Relaxed point defects in SrRe2Mo4Se8 (P-1)

Each is one defect in a periodic cell, named by the atoms that it adds and removes. Nearby atoms may have rearranged, and its site needn't be the most stable one. Unless it was free, the lattice is the bulk crystal's, which may come from another functional.

One Se vacancy (Mo16Re8Se31Sr4), relaxed in r2SCAN:
59
Lattice="-6.7583 6.9052 6.8655 -6.8598 6.8098 -6.8705 -0.0365 -13.6376 13.7598" pbc="T T T"
Se -6.105 4.979 -4.26
Se -8.537 5.187 -1.693
Se -5.083 4.223 -0.852
Se -11.857 11.065 -0.859
Se -5.173 1.647 1.698
Mo -3.937 3.825 1.666
Mo -10.775 10.679 1.666
Se -2.622 -0.84 1.808
Se -9.424 6.041 1.791
Se -6.113 -1.861 2.646
Se -6.017 5.013 2.613
Mo -2.96 1.692 2.874
Mo -9.779 8.56 2.886
Re -1.723 -2.871 3.035
Re -8.522 3.996 3.026
Re -5.11 2.89 3.844
Re -11.94 9.756 3.848
Mo -3.883 -1.688 3.992
Mo -10.665 5.189 3.975
Se -7.586 1.879 4.234
Se -8.556 -1.602 5.145
Se -4.203 0.857 5.069
Se -11.03 7.737 5.077
Mo -2.899 -3.81 5.202
Mo -9.692 3.073 5.189
Se -8.446 5.269 5.181
Se -5.134 -2.692 6.077
Se -11.878 4.258 6.067
Sr -6.81 0.032 6.841
Sr -6.735 -6.69 7.059
Se -1.777 -4.191 7.726
Se -8.568 2.671 7.729
Se -2.73 -7.615 8.623
Mo -3.968 -3.052 8.599
Se -5.135 1.68 8.587
Mo -10.776 3.865 8.565
Se -9.436 -0.797 8.654
Se -6.038 -1.826 9.497
Mo -3.04 -5.085 9.773
Mo -9.791 1.731 9.78
Re -1.76 -9.666 9.878
Re -8.531 -2.833 9.871
Re -5.081 -3.933 10.662
Re -11.954 2.918 10.731
Mo -3.909 -8.479 10.842
Mo -10.68 -1.639 10.837
Se -7.57 -4.98 11.01
Se -7.565 1.916 11.125
Se -4.233 -5.948 11.939
Mo -9.695 -3.77 12.039
Se -8.468 -1.586 12.014
Se -11.058 0.888 11.974
Mo -2.918 -10.598 12.057
Sr -6.874 -6.745 13.736
Sr -6.779 0.04 13.773
Se -1.757 -11.012 14.571
Se -8.601 -4.136 14.576
Se -5.133 -5.138 15.457
Se -7.588 -4.873 17.98
